Relaxed surfaces of NbTi3N4 (Cmmm)

Miller indices refer to the conventional cell with roughly a = 6.0 Å, b = 8.6 Å, c = 3.0 Å. A slab's termination, or an adsorbate's site, needn't be the most stable one. Unless it was free, the lattice is the bulk crystal's, which may come from another functional.

A (010) slab (12 N, 3 Nb and 9 Ti atoms), relaxed in r2SCAN with the first 8 atoms held:
24
Lattice="3.0221 0 0 0 6.0677 0 0 0 25.5145" pbc="T T F"
N 0 0 11.742
Ti 1.511 1.517 11.706
N 0 3.034 11.669
Ti 1.511 4.551 11.706
Ti 0 0 13.845
N 1.511 1.459 13.845
Nb 0 3.034 13.845
N 1.511 4.608 13.845
N 0 0 7.298
N 0 3.034 7.426
Ti 1.511 1.501 7.551
Ti 1.511 4.567 7.551
Nb 0 0 9.537
N 1.511 1.582 9.559
Ti 0 3.034 9.601
N 1.511 4.485 9.559
N 0 0 15.934
Ti 1.511 1.503 15.987
N 0 3.034 16.034
Ti 1.511 4.564 15.987
Nb 0 0 17.984
Ti 0 3.034 17.999
N 1.511 1.561 18.205
N 1.511 4.507 18.205

A (201) slab (20 N, 5 Nb and 15 Ti atoms), relaxed in r2SCAN:
40
Lattice="6.0538 0 0 0.0043 6.0538 0 0 0 23.4259" pbc="T T F"
N 6.022 6.018 7.249
N 3.035 3.033 7.402
N 6.028 3.035 7.388
N 3.039 6.026 7.388
Nb 1.486 1.485 7.573
Ti 4.546 1.495 7.57
Ti 1.498 4.545 7.57
Ti 4.54 4.537 7.556
Nb 0.016 0.016 9.52
N 4.521 4.517 9.538
Ti 3.014 0.008 9.583
N 4.509 1.542 9.582
N 1.554 1.553 9.636
Ti 0.01 3.014 9.583
Ti 3.026 3.024 9.564
N 1.545 4.508 9.582
N 0.03 0.03 11.731
N 3.01 0.029 11.713
Ti 1.52 1.519 11.713
Ti 4.547 1.519 11.713
N 0.031 3.01 11.713
N 3.011 3.009 11.694
Ti 1.523 4.546 11.713
Nb 4.549 4.546 11.713
Ti 3.031 0.025 13.843
N 1.486 1.485 13.789
N 4.585 1.497 13.844
Ti 0.027 3.031 13.843
N 1.5 4.584 13.844
Ti 0.015 0.015 13.862
Nb 3.025 3.023 13.906
N 4.578 4.575 13.888
Ti 4.549 1.544 15.856
Nb 1.554 1.553 15.852
Ti 1.547 4.548 15.856
Ti 4.559 4.555 15.87
N 0.006 0.006 16.024
N 3.066 0.004 16.038
N 0.006 3.066 16.038
N 3.077 3.074 16.177
